Relaxed surfaces of CuN16Zr8Sc7 (P-3m1)

Miller indices refer to the conventional cell with roughly a = 3.2 Å, c = 42.4 Å. A slab's termination, or an adsorbate's site, needn't be the most stable one. Unless it was free, the lattice is the bulk crystal's, which may come from another functional.

A (0001) slab with N16Sc7Zr8 beyond the crystal's formula (CuN32Sc14Zr16), relaxed in r2SCAN:
63
Lattice="3.2272 0 0 -1.6136 2.7949 0 0 0 96.169" pbc="T T F"
N 0 0 7.527
Zr 0 1.863 8.293
N 1.614 0.932 9.984
Sc 0 0 11.015
N 0 1.863 12.555
Zr 1.614 0.932 13.768
N 0 0 15.075
Sc 0 1.863 16.411
N 1.614 0.932 17.705
Zr 0 0 19.01
N 0 1.863 20.324
Sc 1.614 0.932 21.63
N 0 0 22.939
Zr 0 1.863 24.246
N 1.614 0.932 25.554
Sc 0 0 26.866
N 0 1.863 28.171
Zr 1.614 0.932 29.479
N 0 0 30.79
Sc 0 1.863 32.099
N 1.614 0.932 33.405
Zr 0 0 34.716
N 0 1.863 36.023
Sc 1.614 0.932 37.336
N 0 0 38.639
Zr 0 1.863 39.949
N 1.614 0.932 41.261
Sc 0 0 42.585
N 0 1.863 43.849
Zr 1.614 0.932 45.307
N 0 0 46.245
Cu 0 0 48.085
N 0 0 49.924
Zr 0 1.863 50.862
N 1.614 0.932 52.32
Sc 0 0 53.584
N 0 1.863 54.908
Zr 1.614 0.932 56.22
N 0 0 57.53
Sc 0 1.863 58.833
N 1.614 0.932 60.146
Zr 0 0 61.453
N 0 1.863 62.764
Sc 1.614 0.932 64.07
N 0 0 65.379
Zr 0 1.863 66.69
N 1.614 0.932 67.998
Sc 0 0 69.303
N 0 1.863 70.615
Zr 1.614 0.932 71.923
N 0 0 73.23
Sc 0 1.863 74.539
N 1.614 0.932 75.845
Zr 0 0 77.159
N 0 1.863 78.464
Sc 1.614 0.932 79.758
N 0 0 81.094
Zr 0 1.863 82.401
N 1.614 0.932 83.614
Sc 0 0 85.154
N 0 1.863 86.186
Zr 1.614 0.932 87.876
N 0 0 88.642
